Relaxed surfaces of TiRu2V4Mn (P4/mmm)

Miller indices refer to the conventional cell with roughly a = 3.0 Å, c = 11.8 Å. A slab's termination, or an adsorbate's site, needn't be the most stable one. Unless it was free, the lattice is the bulk crystal's, which may come from another functional.

A (001) slab (2 Mn, 4 Ru, 2 Ti and 8 V atoms, net moment 0.7 μB), relaxed in r2SCAN with the first 10 atoms held:
16
Lattice="2.992 0 0 0 2.992 0 0 0 37.2844" pbc="T T F"
Mn 0 0 11.823
V 1.496 1.496 13.295
V 0 0 14.791
Ru 1.496 1.496 16.296
Ti 0 0 17.86
Ru 1.496 1.496 19.424
V 0 0 20.929
V 1.496 1.496 22.425
Mn 0 0 23.897
V 1.496 1.496 25.369
Ru 1.496 1.496 7.554
V 0 0 8.815
V 1.496 1.496 10.386
V 0 0 26.869
Ru 1.496 1.496 28.386
Ti 0 0 29.913

A (001) slab (4 Mn, 8 Ru, 4 Ti and 16 V atoms), relaxed in r2SCAN:
32
Lattice="4.2313 0 0 0 4.2313 0 0 0 38.8486" pbc="T T F"
Ti 0 0 7.582
Ru 2.116 0 8.97
Ru 0 2.116 8.97
V 2.116 2.116 10.348
V 0 0 10.451
V 2.116 0 11.925
V 0 2.116 11.925
Mn 0 0 13.396
Mn 2.116 2.116 13.373
V 2.116 0 14.856
V 0 2.116 14.856
V 0 0 16.356
V 2.116 2.116 16.355
Ru 2.116 0 17.859
Ru 0 2.116 17.859
Ti 0 0 19.424
Ti 2.116 2.116 19.425
Ru 2.116 0 20.99
Ru 0 2.116 20.99
V 0 0 22.494
V 2.116 2.116 22.493
V 2.116 0 23.993
V 0 2.116 23.993
Mn 0 0 25.476
Mn 2.116 2.116 25.453
V 2.116 0 26.924
V 0 2.116 26.924
V 2.116 2.116 28.399
V 0 0 28.501
Ru 2.116 0 29.879
Ru 0 2.116 29.879
Ti 2.116 2.116 31.266

A (110) slab (10 Mn, 20 Ru, 10 Ti and 40 V atoms), relaxed in r2SCAN:
80
Lattice="4.2313 0 0 0 24.1486 0 0 0 23.1626" pbc="T T F"
Ti 0 0 7.167
Ti 0 12.074 7.167
V 0 2.999 7.443
V 2.116 4.549 7.353
V 2.116 7.526 7.353
V 0 9.075 7.443
V 0 15.073 7.443
V 2.116 16.623 7.353
V 2.116 19.6 7.353
V 0 21.15 7.443
Ru 2.116 1.58 7.458
Mn 0 6.037 7.461
Ru 2.116 10.495 7.458
Ru 2.116 13.654 7.458
Mn 0 18.111 7.461
Ru 2.116 22.569 7.458
Ti 2.116 0 9.395
Ti 2.116 12.074 9.395
Ru 0 1.538 9.47
V 2.116 3.046 9.464
V 0 4.534 9.47
Mn 2.116 6.037 9.465
V 0 7.54 9.47
V 2.116 9.029 9.464
Ru 0 10.536 9.47
Ru 0 13.612 9.47
V 2.116 15.12 9.464
V 0 16.609 9.47
Mn 2.116 18.111 9.465
V 0 19.614 9.47
V 2.116 21.103 9.464
Ru 0 22.611 9.47
Ti 0 0 11.581
Ru 2.116 1.559 11.581
V 0 3.054 11.581
V 2.116 4.555 11.581
Mn 0 6.037 11.581
V 2.116 7.52 11.581
V 0 9.02 11.581
Ru 2.116 10.515 11.581
Ti 0 12.074 11.581
Ru 2.116 13.633 11.581
V 0 15.129 11.581
V 2.116 16.629 11.581
Mn 0 18.111 11.581
V 2.116 19.594 11.581
V 0 21.094 11.581
Ru 2.116 22.59 11.581
Ru 0 1.538 13.693
V 2.116 3.046 13.699
V 0 4.534 13.693
Mn 2.116 6.037 13.698
V 0 7.54 13.693
V 2.116 9.029 13.699
Ru 0 10.536 13.693
Ru 0 13.612 13.693
V 2.116 15.12 13.699
V 0 16.609 13.693
Mn 2.116 18.111 13.698
V 0 19.614 13.693
V 2.116 21.103 13.699
Ru 0 22.611 13.693
Ti 2.116 0 13.767
Ti 2.116 12.074 13.767
Ru 2.116 1.58 15.705
V 0 2.999 15.72
Mn 0 6.037 15.702
V 0 9.075 15.72
Ru 2.116 10.495 15.705
Ru 2.116 13.654 15.705
V 0 15.073 15.72
Mn 0 18.111 15.702
V 0 21.15 15.72
Ru 2.116 22.569 15.705
V 2.116 4.549 15.81
V 2.116 7.526 15.81
V 2.116 16.623 15.81
V 2.116 19.6 15.81
Ti 0 0 15.996
Ti 0 12.074 15.996

A (104) slab (10 Mn, 20 Ru, 10 Ti and 40 V atoms), relaxed in r2SCAN:
80
Lattice="2.992 0 0 0 34.0013 0 0 0 23.2773" pbc="T T F"
V 1.496 4.293 7.325
Ti 0 10.733 7.267
V 1.496 21.294 7.325
Ti 0 27.734 7.267
V 0 6.474 7.427
V 1.496 16.988 7.37
V 0 23.475 7.427
V 1.496 33.988 7.37
Mn 0 2.132 7.491
Ru 1.496 8.617 7.485
V 0 14.849 7.462
Mn 0 19.133 7.491
Ru 1.496 25.618 7.485
V 0 31.849 7.462
Ru 1.496 12.862 7.556
Ru 1.496 29.862 7.556
Mn 0 0.043 9.492
V 1.496 2.164 9.501
V 0 4.31 9.455
Ru 1.496 6.396 9.484
Ti 0 8.619 9.47
Mn 0 17.044 9.492
V 1.496 19.165 9.501
V 0 21.31 9.455
Ru 1.496 23.397 9.484
Ti 0 25.62 9.47
Ru 1.496 10.768 9.56
V 0 12.843 9.563
V 1.496 14.976 9.562
Ru 1.496 27.769 9.56
V 0 29.843 9.563
V 1.496 31.976 9.562
V 1.496 0.067 11.605
V 0 2.192 11.596
Ru 1.496 4.298 11.599
Ti 0 6.469 11.639
Mn 0 14.97 11.639
V 1.496 17.068 11.605
V 0 19.192 11.596
Ru 1.496 21.299 11.599
Ti 0 23.47 11.639
Mn 0 31.97 11.639
Ru 1.496 8.64 11.678
V 0 10.747 11.681
V 1.496 12.871 11.672
Ru 1.496 25.641 11.678
V 0 27.748 11.681
V 1.496 29.872 11.672
V 0 0.096 13.715
Ru 1.496 2.17 13.718
V 1.496 14.963 13.715
V 0 17.096 13.715
Ru 1.496 19.171 13.718
V 1.496 31.964 13.715
Ti 0 4.319 13.808
Ru 1.496 6.542 13.793
V 0 8.629 13.822
V 1.496 10.774 13.776
Mn 0 12.896 13.785
Ti 0 21.32 13.808
Ru 1.496 23.543 13.793
V 0 25.629 13.822
V 1.496 27.775 13.776
Mn 0 29.896 13.785
Ru 1.496 0.077 15.721
Ru 1.496 17.077 15.721
Ru 1.496 4.321 15.792
Mn 0 10.806 15.786
V 0 15.09 15.815
Ru 1.496 21.322 15.792
Mn 0 27.807 15.786
V 0 32.091 15.815
V 0 6.464 15.851
V 1.496 12.951 15.907
V 0 23.465 15.851
V 1.496 29.952 15.907
Ti 0 2.205 16.01
V 1.496 8.646 15.952
Ti 0 19.206 16.01
V 1.496 25.646 15.952

A (103) slab (10 Mn, 20 Ru, 10 Ti and 40 V atoms), relaxed in r2SCAN:
80
Lattice="2.992 0 0 0 30.0903 0 0 0 26.7059" pbc="T T F"
Mn 0 25.232 7.428
V 1.496 23.071 7.691
V 1.496 8.246 7.88
V 0 5.97 8.067
V 0 20.967 8.051
Ti 0 1.794 8.427
Ru 1.496 3.941 8.408
Ti 0 16.864 8.426
Ru 1.496 19.021 8.416
Ru 1.496 14.801 8.925
Ru 1.496 29.794 8.933
V 0 27.67 9.109
V 0 12.653 9.168
V 1.496 10.472 9.413
V 1.496 25.564 9.446
Mn 0 8.389 9.818
Mn 0 23.44 9.763
V 1.496 6.342 10.101
V 1.496 21.388 10.118
V 0 4.214 10.38
V 0 19.276 10.4
Ru 1.496 2.152 10.672
Ru 1.496 17.213 10.681
Ti 0 0.011 10.897
Ti 0 15.069 10.895
Ru 1.496 12.879 11.22
Ru 1.496 27.927 11.213
V 0 10.804 11.506
V 0 25.853 11.533
V 1.496 8.711 11.85
V 1.496 23.753 11.852
Mn 0 6.623 12.161
Mn 0 21.673 12.175
V 1.496 4.548 12.476
V 1.496 19.598 12.495
V 0 2.444 12.774
V 0 17.491 12.779
Ru 1.496 0.36 13.077
Ru 1.496 15.407 13.082
Ti 0 13.26 13.354
Ti 0 28.305 13.353
Ru 1.496 11.113 13.626
Ru 1.496 26.16 13.629
V 0 9.029 13.928
V 0 24.076 13.932
V 1.496 6.922 14.212
V 1.496 21.972 14.23
Mn 0 4.847 14.531
Mn 0 19.897 14.546
V 1.496 2.767 14.854
V 1.496 17.809 14.857
V 0 0.667 15.172
V 0 15.716 15.202
Ru 1.496 13.641 15.488
Ru 1.496 28.684 15.492
Ti 0 11.451 15.813
Ti 0 26.509 15.809
Ru 1.496 9.306 16.026
Ru 1.496 24.368 16.034
V 0 7.244 16.306
V 0 22.307 16.326
V 1.496 5.131 16.589
V 1.496 20.178 16.605
Mn 0 3.08 16.943
Mn 0 18.131 16.889
V 1.496 0.956 17.26
V 1.496 16.048 17.295
V 0 13.867 17.54
V 0 28.94 17.596
Ru 1.496 11.719 17.782
Ru 1.496 26.817 17.773
Ru 1.496 7.499 18.291
Ti 0 9.656 18.281
Ru 1.496 22.579 18.298
Ti 0 24.727 18.279
V 0 20.551 18.64
V 0 5.552 18.655
V 1.496 18.274 18.827
V 1.496 3.449 19.015
Mn 0 1.287 19.277

A (102) slab (8 Mn, 16 Ru, 8 Ti and 32 V atoms), relaxed in r2SCAN:
64
Lattice="2.992 0 0 0 26.9516 0 0 0 25.3786" pbc="T T F"
V 0 2.757 7.527
V 0 16.233 7.527
Ru 1.496 0.794 8.142
V 1.496 7.678 8.067
Ru 1.496 14.27 8.142
V 1.496 21.154 8.067
Ti 0 12.122 8.525
Ti 0 25.598 8.525
Mn 0 5.496 8.659
Mn 0 18.971 8.659
Ru 1.496 10.167 9.348
Ru 1.496 23.642 9.348
V 1.496 3.439 9.373
V 1.496 16.914 9.373
V 0 1.375 10.036
V 0 8.126 10.017
V 0 14.851 10.036
V 0 21.602 10.017
V 1.496 6.093 10.669
Ru 1.496 12.881 10.666
V 1.496 19.568 10.669
Ru 1.496 26.356 10.666
Ti 0 10.816 11.281
Ti 0 24.292 11.281
Mn 0 4.08 11.357
Mn 0 17.555 11.357
V 1.496 2.083 12.04
Ru 1.496 8.742 12.034
V 1.496 15.559 12.04
Ru 1.496 22.218 12.034
V 0 0.071 12.699
V 0 6.762 12.68
V 0 13.547 12.699
V 0 20.237 12.68
V 1.496 4.75 13.339
Ru 1.496 11.566 13.344
V 1.496 18.225 13.339
Ru 1.496 25.042 13.344
Mn 0 2.753 14.021
Mn 0 16.229 14.021
Ti 0 9.493 14.097
Ti 0 22.968 14.097
V 1.496 0.74 14.709
Ru 1.496 7.428 14.712
V 1.496 14.216 14.709
Ru 1.496 20.904 14.712
V 0 5.457 15.342
V 0 18.933 15.342
V 0 12.183 15.361
V 0 25.658 15.361
V 1.496 3.394 16.006
Ru 1.496 10.142 16.031
V 1.496 16.87 16.006
Ru 1.496 23.618 16.031
Mn 0 1.337 16.72
Mn 0 14.813 16.72
Ti 0 8.186 16.853
Ti 0 21.662 16.853
Ru 1.496 6.039 17.237
Ru 1.496 19.515 17.237
V 1.496 12.63 17.311
V 1.496 26.106 17.311
V 0 4.076 17.852
V 0 17.551 17.852

A (101) slab (8 Mn, 16 Ru, 8 Ti and 32 V atoms, net moment 1.2 μB), relaxed in r2SCAN:
64
Lattice="2.992 0 0 0 24.879 0 0 0 26.3166" pbc="T T F"
Ti 0 24.764 7.434
V 1.496 7.66 7.734
V 1.496 20.386 7.774
V 0 3.036 8.181
V 0 15.521 8.223
Ru 1.496 10.471 8.51
Ru 1.496 23.113 8.492
Mn 0 5.868 8.815
Mn 0 18.414 8.802
Ru 1.496 1.149 9.148
Ru 1.496 13.718 9.149
V 0 8.742 9.499
V 0 21.244 9.598
V 1.496 4.033 9.916
V 1.496 16.551 9.9
Ti 0 11.738 10.004
Ti 0 24.155 10.299
V 1.496 6.915 10.616
V 1.496 19.408 10.655
V 0 14.679 10.935
V 0 2.216 11.019
Ru 1.496 9.834 11.292
Ru 1.496 22.284 11.434
Mn 0 5.125 11.715
Mn 0 17.591 11.724
Ru 1.496 12.876 11.993
Ru 1.496 0.429 12.129
V 0 8.031 12.389
V 0 20.472 12.496
V 1.496 3.341 12.813
V 1.496 15.786 12.773
Ti 0 11.011 13.044
Ti 0 23.429 13.273
V 1.496 6.22 13.504
V 1.496 18.654 13.544
V 0 13.968 13.82
V 0 1.53 13.928
Ru 1.496 9.132 14.187
Ru 1.496 21.564 14.324
Mn 0 4.436 14.601
Mn 0 16.849 14.592
Ru 1.496 12.156 14.883
Ru 1.496 24.606 15.025
V 0 7.345 15.298
V 0 19.761 15.382
V 1.496 2.646 15.701
V 1.496 15.031 15.662
Ti 0 10.285 16.018
Ti 0 22.702 16.313
V 1.496 5.528 16.4
V 1.496 17.889 16.416
V 0 13.195 16.718
V 0 0.819 16.818
Ru 1.496 8.412 17.169
Ru 1.496 20.722 17.167
Mn 0 3.693 17.502
Mn 0 16.026 17.515
Ru 1.496 11.327 17.825
Ru 1.496 23.969 17.806
V 0 6.525 18.135
V 0 18.919 18.094
V 1.496 14.054 18.543
V 1.496 1.901 18.582
Ti 0 9.676 18.882

A (111) slab (10 Mn, 20 Ru, 10 Ti and 40 V atoms, net moment 4.1 μB), relaxed in r2SCAN:
80
Lattice="4.2313 0 0 0 24.5165 0 0 0 25.1195" pbc="T T F"
Ti 0 0.07 7.409
Ru 0 14.12 7.736
Ru 2.116 1.535 7.787
V 0 2.974 7.993
V 2.116 15.27 8.034
V 0 16.885 8.136
V 2.116 4.481 8.163
Mn 0 5.917 8.493
Mn 2.116 18.264 8.539
V 2.116 7.386 8.638
V 0 19.771 8.689
V 0 8.895 8.979
V 2.116 21.211 9.015
Ru 2.116 10.304 9.222
Ti 0 11.889 9.212
Ru 0 22.673 9.238
Ti 2.116 24.097 9.346
Ru 0 1.151 9.735
Ru 2.116 13.404 9.653
V 0 14.919 9.943
V 2.116 2.625 9.998
V 0 4.102 10.243
V 2.116 16.386 10.25
Mn 2.116 5.571 10.478
Mn 0 17.862 10.49
V 0 7.05 10.724
V 2.116 19.333 10.765
V 2.116 8.513 10.952
V 0 20.789 11.026
Ru 0 9.997 11.217
Ru 2.116 22.263 11.317
Ti 2.116 11.514 11.411
Ti 0 23.787 11.546
Ru 0 13.043 11.7
Ru 2.116 0.799 11.815
V 2.116 14.517 12
V 0 2.271 12.084
V 2.116 3.755 12.323
V 0 16.006 12.304
Mn 0 5.216 12.56
Mn 2.116 17.475 12.56
V 2.116 6.677 12.796
V 0 18.944 12.816
V 0 8.162 13.035
V 2.116 20.432 13.12
Ru 2.116 9.634 13.305
Ru 0 21.906 13.419
Ti 0 11.162 13.573
Ti 2.116 23.435 13.708
Ru 2.116 12.686 13.803
Ru 0 0.435 13.902
V 0 14.16 14.093
V 2.116 1.92 14.168
V 0 3.383 14.395
V 2.116 15.616 14.355
Mn 2.116 4.861 14.641
Mn 0 17.087 14.63
V 0 6.33 14.876
V 2.116 18.563 14.87
V 2.116 7.807 15.122
V 0 20.03 15.177
Ru 0 9.281 15.384
Ru 2.116 21.545 15.467
Ti 2.116 10.852 15.774
Ru 2.116 0.129 15.898
Ru 0 12.276 15.882
Ti 0 23.06 15.908
V 0 1.538 16.14
V 2.116 13.739 16.105
V 0 15.178 16.43
V 2.116 3.046 16.481
Mn 0 4.516 16.626
Mn 2.116 16.685 16.581
V 2.116 5.952 16.957
V 0 18.064 16.983
V 0 7.458 17.127
V 2.116 19.679 17.085
Ru 2.116 8.897 17.333
Ru 0 20.829 17.384
Ti 0 10.363 17.711

A (112) slab (12 Mn, 24 Ru, 12 Ti and 48 V atoms), relaxed in r2SCAN:
96
Lattice="4.2313 0 0 0 25.5885 0 0 0 27.6416" pbc="T T F"
Ru 0 0.972 7.619
Ru 0 13.766 7.619
V 2.116 2.118 8.021
V 2.116 14.913 8.021
V 0 3.694 8.367
V 0 16.488 8.367
Ti 0 11.353 8.808
Ti 0 24.147 8.808
Mn 2.116 4.993 8.968
Mn 2.116 17.787 8.968
V 0 6.47 9.348
V 0 19.264 9.348
Ru 2.116 0.038 9.378
Ru 2.116 12.832 9.378
V 0 1.5 9.875
V 2.116 7.85 9.876
V 0 14.294 9.875
V 2.116 20.644 9.876
Ru 0 9.259 10.34
Ru 0 22.054 10.34
V 2.116 2.89 10.39
V 2.116 15.684 10.39
Ti 2.116 10.645 10.674
Ti 2.116 23.44 10.674
Mn 0 4.307 10.846
Mn 0 17.101 10.846
V 2.116 5.719 11.335
Ru 0 12.156 11.3
V 2.116 18.513 11.335
Ru 0 24.951 11.3
V 2.116 0.759 11.841
V 0 7.116 11.806
V 2.116 13.553 11.841
V 0 19.91 11.806
Ru 2.116 8.523 12.326
Ru 2.116 21.317 12.326
V 0 2.199 12.367
V 0 14.994 12.367
Mn 2.116 3.595 12.843
Ti 0 9.994 12.798
Mn 2.116 16.389 12.843
Ti 0 22.788 12.798
V 0 5.009 13.312
Ru 2.116 11.457 13.306
V 0 17.803 13.312
Ru 2.116 24.251 13.306
V 0 0.074 13.818
V 2.116 6.423 13.823
V 0 12.868 13.818
V 2.116 19.217 13.823
V 2.116 1.488 14.329
Ru 0 7.835 14.336
V 2.116 14.282 14.329
Ru 0 20.629 14.336
Mn 0 2.902 14.799
Ti 2.116 9.297 14.844
Mn 0 15.696 14.799
Ti 2.116 22.091 14.844
V 2.116 4.298 15.275
Ru 0 10.768 15.316
V 2.116 17.092 15.275
Ru 0 23.562 15.316
V 0 5.738 15.8
V 2.116 12.175 15.836
V 0 18.532 15.8
V 2.116 24.97 15.836
V 0 0.779 16.307
Ru 2.116 7.135 16.342
V 0 13.573 16.307
Ru 2.116 19.929 16.342
Mn 2.116 2.19 16.796
Mn 2.116 14.984 16.796
Ti 0 8.646 16.968
Ti 0 21.44 16.968
V 0 3.607 17.252
Ru 2.116 10.032 17.302
V 0 16.402 17.252
Ru 2.116 22.826 17.302
V 2.116 4.997 17.767
V 0 11.441 17.765
V 2.116 17.791 17.767
V 0 24.236 17.765
V 2.116 0.028 18.293
Ru 0 6.459 18.264
V 2.116 12.822 18.293
Ru 0 19.254 18.264
Mn 0 1.504 18.673
Mn 0 14.299 18.673
Ti 2.116 7.938 18.834
Ti 2.116 20.733 18.834
V 2.116 2.803 19.274
V 2.116 15.597 19.274
V 0 4.379 19.62
V 0 17.173 19.62
Ru 2.116 5.525 20.022
Ru 2.116 18.319 20.022

A (100) slab (8 Mn, 16 Ru, 8 Ti and 32 V atoms), relaxed in r2SCAN with the first 32 atoms held:
64
Lattice="2.992 0 0 0 24.1486 0 0 0 25.172" pbc="T T F"
Ti 0 0 10.342
V 0 3.069 10.342
Mn 0 6.037 10.342
V 0 9.005 10.342
Ti 0 12.074 10.342
V 0 15.143 10.342
Mn 0 18.111 10.342
V 0 21.08 10.342
Ru 1.496 1.564 11.838
V 1.496 4.565 11.838
V 1.496 7.509 11.838
Ru 1.496 10.51 11.838
Ru 1.496 13.639 11.838
V 1.496 16.64 11.838
V 1.496 19.583 11.838
Ru 1.496 22.584 11.838
Ti 0 0 13.334
V 0 3.069 13.334
Mn 0 6.037 13.334
V 0 9.005 13.334
Ti 0 12.074 13.334
V 0 15.143 13.334
Mn 0 18.111 13.334
V 0 21.08 13.334
Ru 1.496 1.564 14.83
V 1.496 4.565 14.83
V 1.496 7.509 14.83
Ru 1.496 10.51 14.83
Ru 1.496 13.639 14.83
V 1.496 16.64 14.83
V 1.496 19.583 14.83
Ru 1.496 22.584 14.83
Mn 0 6.037 7.311
Mn 0 18.111 7.311
Ti 0 0 7.402
V 0 3.108 7.38
V 0 8.966 7.38
Ti 0 12.074 7.402
V 0 15.182 7.38
V 0 21.041 7.38
Ru 1.496 1.529 8.8
V 1.496 4.536 8.834
V 1.496 7.538 8.834
Ru 1.496 10.545 8.8
Ru 1.496 13.604 8.8
V 1.496 16.611 8.834
V 1.496 19.612 8.834
Ru 1.496 22.619 8.8
V 0 3.045 16.31
Mn 0 6.037 16.33
V 0 9.029 16.31
V 0 15.119 16.31
Mn 0 18.111 16.33
V 0 21.104 16.31
Ti 0 0 16.502
Ti 0 12.074 16.502
Ru 1.496 1.642 17.676
V 1.496 4.578 17.75
V 1.496 7.497 17.75
Ru 1.496 10.432 17.676
Ru 1.496 13.716 17.676
V 1.496 16.652 17.75
V 1.496 19.571 17.75
Ru 1.496 22.507 17.676

A (113) slab (12 Mn, 24 Ru, 12 Ti and 48 V atoms, net moment 2.6 μB), relaxed in r2SCAN:
96
Lattice="4.2313 0 0 0 27.2817 0 0 0 25.9361" pbc="T T F"
Ti 0 0.046 7.447
V 0 4.915 7.699
V 2.116 18.609 7.728
V 0 10.026 7.948
V 2.116 23.677 7.996
Ru 2.116 1.374 8.193
Ru 0 15.348 8.22
Mn 2.116 6.293 8.391
Mn 0 19.968 8.447
Ru 2.116 11.221 8.569
Ru 0 24.953 8.616
V 0 2.637 8.873
V 0 7.648 8.941
V 2.116 16.301 8.892
Ti 0 12.785 9.007
V 2.116 21.273 9.031
Ti 2.116 26.302 9.113
V 2.116 3.995 9.454
V 0 17.698 9.497
V 2.116 8.968 9.597
V 0 22.593 9.666
Ru 2.116 14.029 9.89
Ru 0 0.379 9.979
Mn 0 5.303 10.142
Mn 2.116 18.969 10.186
Ru 0 10.287 10.316
Ru 2.116 23.896 10.407
V 0 15.377 10.615
V 2.116 1.7 10.666
V 2.116 6.641 10.837
V 0 20.296 10.907
Ti 2.116 11.687 10.984
Ti 0 25.304 11.106
V 0 3.036 11.368
V 2.116 16.684 11.359
V 0 7.986 11.494
V 2.116 21.62 11.585
Ru 0 13.058 11.732
Ru 2.116 26.682 11.847
Mn 2.116 4.349 12.03
Mn 0 18.004 12.044
Ru 2.116 9.317 12.204
Ru 0 22.941 12.301
V 2.116 14.368 12.468
V 0 0.718 12.557
V 0 5.666 12.705
V 2.116 19.302 12.744
Ti 0 10.691 12.921
Ti 2.116 24.325 13.015
V 2.116 2.069 13.231
V 0 15.714 13.193
V 2.116 7.017 13.379
V 0 20.649 13.468
Ru 2.116 12.075 13.635
Ru 0 25.7 13.732
Mn 0 3.386 13.906
Mn 2.116 17.012 13.892
Ru 0 8.335 14.089
Ru 2.116 21.959 14.204
V 0 13.397 14.352
V 2.116 27.03 14.442
V 2.116 4.699 14.568
V 0 18.332 14.577
Ti 2.116 9.712 14.83
V 2.116 14.721 15.029
Ti 0 23.33 14.952
V 0 1.094 15.099
V 0 6.034 15.27
V 2.116 19.639 15.321
Ru 0 11.12 15.529
Ru 2.116 24.73 15.62
Mn 2.116 2.432 15.794
Mn 0 16.047 15.75
Ru 2.116 7.356 15.957
Ru 0 20.987 16.046
V 2.116 12.424 16.271
V 0 26.048 16.339
V 2.116 17.318 16.439
V 0 3.74 16.482
Ti 0 8.714 16.823
V 0 13.743 16.905
Ti 2.116 22.231 16.929
V 2.116 0.087 16.995
V 0 18.715 17.045
V 2.116 5.097 17.063
Ru 2.116 10.063 17.32
Ru 0 23.795 17.367
Mn 0 1.441 17.545
Mn 2.116 15.048 17.489
Ru 0 6.36 17.743
Ru 2.116 19.669 17.717
V 0 11.339 17.94
V 2.116 24.99 17.988
V 2.116 2.819 18.237
V 0 16.407 18.208
Ti 2.116 7.689 18.489

A (203) slab (8 Mn, 16 Ru, 8 Ti and 32 V atoms, net moment 0.3 μB), relaxed in r2SCAN with the first 24 atoms held:
64
Lattice="2.992 0 0 0 25.7628 0 0 0 25.7061" pbc="T T F"
V 0 9.484 10.821
Ru 1.496 14.348 11.033
Mn 0 19.062 11.189
Ru 1.496 23.775 11.345
V 0 2.877 11.557
V 1.496 7.56 11.701
Ti 0 12.36 11.89
V 1.496 17.161 12.078
V 0 21.844 12.223
Ru 1.496 0.945 12.435
Mn 0 5.659 12.591
Ru 1.496 10.373 12.747
V 0 15.237 12.959
V 1.496 19.92 13.104
Ti 0 24.72 13.292
V 1.496 3.758 13.48
V 0 8.441 13.625
Ru 1.496 13.305 13.837
Mn 0 18.019 13.993
Ru 1.496 22.733 14.149
V 0 1.834 14.361
V 1.496 6.517 14.506
Ti 0 11.318 14.694
V 1.496 16.118 14.883
V 0 17.356 7.518
V 1.496 22.276 7.531
Ti 0 0.949 7.696
V 1.496 6.096 7.99
V 0 10.484 8.072
Ru 1.496 15.469 8.357
Mn 0 20.196 8.358
Ru 1.496 24.941 8.546
V 0 3.944 8.767
V 1.496 8.579 8.914
Ti 0 13.42 8.966
V 1.496 18.231 9.286
V 0 22.943 9.421
Ru 1.496 1.991 9.568
Mn 0 6.69 9.85
Ru 1.496 11.443 9.926
V 0 16.257 10.171
V 1.496 20.994 10.295
Ti 0 0.013 10.461
V 1.496 4.783 10.66
V 0 20.824 15.027
Ru 1.496 25.684 15.222
Mn 0 4.648 15.417
Ru 1.496 9.327 15.525
V 0 14.141 15.761
V 1.496 18.869 15.898
Ti 0 23.631 16.229
V 1.496 2.705 16.282
V 0 7.471 16.394
Ru 1.496 12.166 16.577
Mn 0 16.897 16.825
Ru 1.496 21.59 16.895
V 0 0.766 17.151
V 1.496 5.568 17.373
Ti 0 10.304 17.605
V 1.496 14.772 17.642
V 0 19.717 17.674
Ru 1.496 24.782 17.852
Mn 0 3.542 18.149
Ru 1.496 8.359 18.137

A (201) slab (8 Mn, 16 Ru, 8 Ti and 32 V atoms, net moment 0.1 μB), relaxed in r2SCAN with the first 24 atoms held:
64
Lattice="2.992 0 0 0 24.3333 0 0 0 26.3848" pbc="T T F"
V 1.496 19.251 11.05
V 0 8.569 11.234
Ru 1.496 22.229 11.419
Ti 0 11.615 11.612
Ru 1.496 1.001 11.804
V 0 14.66 11.989
V 1.496 3.979 12.173
Mn 0 17.606 12.354
V 1.496 6.9 12.535
V 0 20.552 12.719
Ru 1.496 9.878 12.904
Ti 0 23.597 13.096
Ru 1.496 12.983 13.289
V 0 2.31 13.474
V 1.496 15.962 13.658
Mn 0 5.256 13.839
V 1.496 18.883 14.02
V 0 8.201 14.204
Ru 1.496 21.861 14.389
Ti 0 11.247 14.581
Ru 1.496 0.633 14.773
V 0 14.292 14.958
V 1.496 3.611 15.142
Mn 0 17.238 15.323
Ru 1.496 13.721 7.563
V 0 3.045 7.687
V 1.496 16.691 7.81
Mn 0 5.998 7.877
V 1.496 19.595 8.161
V 0 8.886 8.32
Ti 0 12.006 8.524
Ru 1.496 22.542 8.591
Ru 1.496 1.443 8.867
V 0 15.009 9.068
V 1.496 4.337 9.22
Mn 0 17.973 9.392
V 1.496 7.294 9.573
V 0 20.939 9.754
Ru 1.496 10.274 9.908
Ti 0 23.947 9.973
Ru 1.496 13.339 10.341
V 0 2.637 10.513
V 1.496 16.334 10.721
Mn 0 5.616 10.884
V 1.496 6.523 15.475
V 0 20.223 15.693
Ru 1.496 9.52 15.852
Ti 0 23.248 16.099
Ru 1.496 12.589 16.283
V 0 1.919 16.455
V 1.496 15.579 16.625
Mn 0 4.87 16.821
V 1.496 18.561 16.992
V 0 7.841 17.127
Ru 1.496 21.526 17.425
Ti 0 10.851 17.67
Ru 1.496 0.184 17.752
V 0 13.977 17.866
V 1.496 3.159 18.045
Mn 0 16.885 18.318
V 1.496 6.142 18.391
Ru 1.496 9.133 18.625
V 0 19.803 18.611
Ti 0 22.981 18.998
